Relaxed structures from a DFT study of gaseous Zn(NEtMe)2; name: bis(ethylmethylamido)zinc

They can include metastable forms and fragments. An ion may have rearranged or come apart. Learned potentials proposed many of the starting structures.

The neutral form of Zn(NEtMe)2 (6 C, 16 H, 2 N and 1 Zn atoms, singlet), relaxed in ωB97X-D3(BJ):
25
pbc="F F F"
Zn 0.452 -0.038 0.13
C -1.863 0.489 1.962
C -0.841 1.61 2.082
N 0.287 1.412 1.199
C 1.269 2.47 1.284
H -1.413 -0.486 2.221
H -2.259 0.423 0.934
H -2.717 0.649 2.638
H -0.501 1.682 3.138
H -1.338 2.579 1.86
H 0.838 3.458 1.02
H 1.693 2.566 2.305
H 2.11 2.286 0.596
C -0.608 -0.287 -2.666
C 0.143 -1.553 -2.28
N 0.656 -1.49 -0.93
C 1.367 -2.685 -0.534
H 0.05 0.598 -2.608
H -0.995 -0.346 -3.695
H -1.469 -0.12 -1.995
H -0.535 -2.426 -2.394
H 0.971 -1.719 -3.004
H 1.74 -2.6 0.499
H 0.72 -3.586 -0.577
H 2.243 -2.886 -1.186

The cation of Zn(NEtMe)2 (6 C, 16 H, 2 N and 1 Zn atoms, charge +1, doublet), relaxed in ωB97X-D3(BJ):
25
pbc="F F F"
Zn 0.032 -0.009 -0.049
C -1.75 -2.201 0.664
C -2.052 -1.064 1.626
N -1.198 0.081 1.385
C -1.341 1.203 2.279
H -2.41 -3.059 0.855
H -1.921 -1.895 -0.383
H -0.713 -2.561 0.781
H -1.923 -1.37 2.682
H -3.102 -0.722 1.54
H -0.743 2.059 1.941
H -2.403 1.493 2.36
H -1.006 0.906 3.291
C 1.7 2.182 -0.638
C 2.018 1.083 -1.64
N 1.19 -0.087 -1.396
C 1.411 -1.203 -2.298
H 2.312 3.081 -0.799
H 1.902 1.844 0.397
H 0.642 2.5 -0.725
H 1.854 1.454 -2.669
H 3.088 0.81 -1.569
H 0.749 -2.047 -2.05
H 2.454 -1.564 -2.24
H 1.212 -0.914 -3.346

The anion of Zn(NEtMe)2 (6 C, 16 H, 2 N and 1 Zn atoms, charge -1, doublet), relaxed in ωB97X-D3(BJ):
25
pbc="F F F"
Zn -1.006 0.932 -0.255
C -1.77 -0.763 -3.014
C -1.868 -1.541 -1.705
N -1.027 -0.985 -0.68
C -0.994 -1.843 0.477
H -0.728 -0.753 -3.374
H -2.413 -1.202 -3.798
H -2.08 0.284 -2.859
H -1.58 -2.603 -1.902
H -2.947 -1.592 -1.401
H -1.998 -2.024 0.939
H -0.585 -2.854 0.238
H -0.355 -1.41 1.265
C 2.269 0.248 2.056
C 1.758 0.688 0.673
N 0.573 1.506 0.694
C 0.805 2.833 1.19
H 3.163 -0.397 1.968
H 2.543 1.114 2.682
H 1.486 -0.316 2.59
H 1.548 -0.217 0.075
H 2.601 1.212 0.154
H 1.078 2.878 2.271
H -0.104 3.448 1.07
H 1.63 3.359 0.646
